Relaxed structures from a DFT study of Co-Si divacancy in CoSi2 (Fm-3m)

They can include metastable forms and reference structures, such as a clean host or a free molecule. Learned potentials proposed many of the starting structures, and made any amorphous part.

A periodic cell (Co31Si63), relaxed in r2SCAN:
94
Lattice="0 10.6311 0 0 0 10.6311 10.6311 0 0" pbc="T T T"
Co 10.616 5.3 0.005
Co 7.888 2.572 0.092
Si 1.335 1.333 1.333
Si 3.975 1.335 1.335
Si 9.35 1.325 1.325
Si 1.345 3.977 1.316
Si 4.018 3.979 1.326
Si 6.641 4.034 1.325
Si 9.292 3.975 1.342
Si 1.332 6.647 1.324
Si 3.977 6.639 1.333
Si 6.649 6.65 1.333
Si 9.293 6.659 1.316
Si 1.324 9.292 1.333
Si 3.994 9.309 1.301
Si 6.651 9.289 1.334
Si 9.295 9.332 1.326
Co 7.888 0.092 2.572
Co 5.408 2.572 2.572
Co 5.306 8.009 2.632
Co 2.694 10.621 2.632
Co 0.018 2.662 2.662
Co 2.68 5.293 2.651
Co 7.978 5.333 2.662
Co 10.609 7.995 2.651
Si 4.043 3.935 3.935
Si 9.251 9.358 3.935
Si 1.345 1.316 3.977
Si 4.018 1.326 3.979
Si 6.641 1.325 4.034
Si 9.292 1.342 3.975
Si 1.339 3.989 3.989
Si 6.658 3.975 3.975
Si 9.302 3.985 3.985
Si 1.325 6.64 3.968
Si 3.992 6.646 3.979
Si 6.632 6.659 3.977
Si 9.306 6.654 3.989
Si 1.331 9.307 3.979
Si 3.979 9.294 4.008
Si 6.642 9.332 3.979
Co 10.616 0.005 5.299
Co 2.68 2.651 5.293
Co 7.978 2.662 5.333
Co 5.321 5.3 5.3
Co 10.627 5.311 5.311
Co 2.648 7.962 5.31
Co 7.967 7.995 5.293
Co 5.31 10.625 5.341
Si 1.332 1.325 6.647
Si 3.977 1.333 6.639
Si 6.649 1.333 6.65
Si 1.325 3.968 6.64
Si 3.992 3.979 6.646
Si 1.321 6.636 6.636
Si 3.996 6.642 6.642
Si 6.641 6.647 6.647
Si 9.284 6.64 6.64
Si 1.327 9.311 6.642
Si 3.969 9.284 6.631
Si 6.649 9.292 6.639
Si 9.296 9.307 6.646
Si 9.293 1.316 6.659
Si 6.632 3.977 6.659
Si 9.306 3.989 6.654
Co 5.306 2.632 8.009
Co 10.609 2.651 7.995
Co 2.648 5.31 7.962
Co 7.967 5.293 7.995
Co 5.312 7.997 7.997
Co 10.626 7.962 7.962
Co 2.683 10.627 7.997
Co 7.949 10.621 8.009
Si 1.324 1.333 9.292
Si 3.994 1.301 9.309
Si 6.651 1.335 9.289
Si 9.295 1.326 9.332
Si 1.331 3.979 9.307
Si 3.979 4.008 9.294
Si 6.642 3.979 9.332
Si 1.327 6.642 9.311
Si 3.969 6.631 9.283
Si 6.649 6.639 9.292
Si 9.296 6.646 9.307
Si 1.316 9.284 9.283
Si 3.997 9.312 9.312
Si 6.618 9.309 9.309
Si 9.325 9.294 9.294
Si 9.251 3.935 9.358
Co 2.694 2.632 10.621
Co 5.31 5.341 10.624
Co 2.683 7.997 10.627
Co 7.949 8.009 10.621
Co 0.026 10.625 10.624

A periodic cell (Co31Si63), relaxed in r2SCAN:
94
Lattice="0 10.6311 0 0 0 10.6311 10.6311 0 0" pbc="T T T"
Co 5.297 5.296 0.005
Co 7.959 8.028 0.005
Co 0.091 0.083 0.081
Co 2.615 2.548 0.073
Si 4.055 1.318 1.316
Si 6.625 1.312 1.311
Si 9.273 1.329 1.328
Si 1.339 4.013 1.314
Si 3.966 3.978 1.341
Si 6.652 4 1.333
Si 9.316 3.955 1.307
Si 1.336 6.65 1.319
Si 3.984 6.631 1.333
Si 6.652 6.631 1.332
Si 9.291 6.654 1.315
Si 1.314 9.256 1.339
Si 3.976 9.325 1.313
Si 6.63 9.314 1.319
Si 9.333 9.317 1.341
Co 2.615 0.075 2.546
Co 0.095 2.562 2.561
Co 5.332 2.642 2.641
Co 8 5.293 2.65
Co 5.297 8.022 2.62
Co 7.927 10.626 2.631
Co 2.665 5.328 2.663
Co 10.62 7.955 2.666
Si 9.363 3.923 3.922
Si 3.935 9.347 3.949
Si 1.339 1.315 4.012
Si 3.966 1.342 3.976
Si 6.652 1.334 3.998
Si 9.316 1.308 3.954
Si 1.338 3.961 3.959
Si 3.999 3.984 3.983
Si 6.65 3.984 3.983
Si 1.329 6.641 3.987
Si 6.639 6.65 3.961
Si 9.296 6.634 3.994
Si 4 6.663 3.982
Si 1.326 9.325 3.958
Si 6.641 9.291 4.002
Si 9.285 9.305 3.98
Co 5.298 0.006 5.294
Co 2.665 2.664 5.327
Co 8 2.651 5.292
Co 0.006 5.287 5.286
Co 5.321 5.319 5.318
Co 2.649 7.992 5.295
Co 7.969 7.968 5.319
Co 10.623 10.62 5.326
Si 1.335 1.32 6.649
Si 3.985 1.334 6.63
Si 6.652 1.333 6.63
Si 1.329 3.988 6.64
Si 6.639 3.962 6.649
Si 9.296 3.995 6.633
Si 1.322 6.643 6.641
Si 9.323 6.642 6.641
Si 3.985 9.292 6.622
Si 6.648 9.313 6.634
Si 9.291 1.316 6.653
Si 4 3.983 6.662
Si 3.979 6.653 6.651
Si 6.633 6.657 6.655
Si 1.336 9.308 6.654
Si 9.286 9.307 6.663
Co 7.959 0.006 8.027
Co 5.297 2.621 8.021
Co 10.62 2.667 7.954
Co 2.649 5.296 7.99
Co 7.969 5.321 7.967
Co 0.002 7.995 7.994
Co 5.316 8.001 8
Co 2.692 10.625 7.987
Si 1.314 1.34 9.255
Si 3.975 1.315 9.324
Si 6.63 1.32 9.313
Si 9.333 1.342 9.316
Si 1.325 3.96 9.324
Si 3.935 3.95 9.345
Si 6.641 4.004 9.29
Si 9.286 3.982 9.303
Si 3.985 6.624 9.291
Si 6.648 6.635 9.312
Si 1.336 6.655 9.307
Si 9.286 6.665 9.306
Si 1.329 9.315 9.314
Si 3.999 9.313 9.311
Si 6.633 9.311 9.31
Si 9.364 9.355 9.354
Co 7.928 2.633 10.624
Co 10.623 5.328 10.619
Co 2.693 7.989 10.624

A periodic cell (Co31Si63, net moment 1.4 μB), relaxed in r2SCAN:
94
Lattice="0 10.6311 0 0 0 10.6311 10.6311 0 0" pbc="T T T"
Co 10.601 0.028 0.003
Co 2.686 2.627 0.002
Co 5.343 5.285 0.003
Co 7.943 8.002 0.003
Co 6.643 1.328 1.23
Si 1.328 1.328 1.333
Si 4.078 1.296 1.272
Si 9.209 1.36 1.271
Si 6.675 3.893 1.271
Si 1.348 3.981 1.325
Si 3.974 3.998 1.344
Si 9.309 3.993 1.314
Si 1.328 6.644 1.314
Si 3.99 6.624 1.325
Si 6.644 6.643 1.333
Si 9.297 6.664 1.325
Si 1.308 9.305 1.325
Si 3.978 9.294 1.314
Si 9.313 9.289 1.344
Si 6.612 9.394 1.272
Co 2.702 0.011 2.613
Co 7.954 0.018 2.62
Co 5.333 2.638 2.62
Co 10.585 2.644 2.613
Co 7.96 5.269 2.613
Co 5.327 8.017 2.613
Co 2.655 5.316 2.66
Co 0.001 7.971 2.661
Si 1.328 1.328 3.967
Si 3.984 1.346 3.992
Si 6.643 1.328 3.965
Si 9.303 1.31 3.992
Si 1.317 3.967 3.97
Si 4.001 3.97 3.97
Si 6.626 3.987 3.992
Si 9.302 3.986 3.991
Si 1.328 6.643 3.989
Si 6.644 6.643 3.967
Si 9.282 6.632 3.97
Si 4.005 6.655 3.971
Si 1.339 9.32 3.971
Si 3.985 9.301 3.991
Si 6.661 9.3 3.992
Si 9.285 9.317 3.97
Co 5.32 0.004 5.308
Co 2.655 2.658 5.323
Co 7.967 2.651 5.308
Co 5.313 5.316 5.323
Co 10.626 5.31 5.306
Co 2.661 7.977 5.306
Co 7.974 7.97 5.323
Co 0.001 10.629 5.324
Si 3.997 1.34 6.646
Si 6.643 1.328 6.618
Si 9.29 1.316 6.646
Si 1.317 3.982 6.649
Si 6.631 3.974 6.646
Si 9.302 3.987 6.63
Si 1.328 6.644 6.64
Si 9.298 6.633 6.649
Si 3.989 6.654 6.649
Si 1.339 9.304 6.649
Si 3.985 9.3 6.63
Si 6.655 9.312 6.646
Si 1.328 1.328 6.661
Si 4.017 3.954 6.67
Si 6.644 6.643 6.661
Si 9.27 9.333 6.67
Co 10.603 2.659 7.996
Co 2.666 5.305 7.968
Co 7.975 5.287 7.996
Co 5.312 7.999 7.995
Co 10.62 7.982 7.968
Co 2.683 10.628 7.995
Co 7.904 0.067 8.073
Co 5.382 2.589 8.073
Si 1.328 1.328 9.29
Si 3.975 1.308 9.313
Si 9.313 1.347 9.313
Si 1.349 3.98 9.306
Si 3.98 3.991 9.295
Si 6.662 3.997 9.313
Si 9.29 3.974 9.321
Si 1.328 6.644 9.302
Si 3.991 6.622 9.306
Si 6.643 6.644 9.29
Si 9.295 6.665 9.306
Si 1.306 9.307 9.306
Si 3.998 9.313 9.32
Si 6.623 9.29 9.313
Si 9.307 9.295 9.295
Si 6.646 1.33 9.548
Co 10.613 5.298 10.625
Co 2.674 7.99 10.625
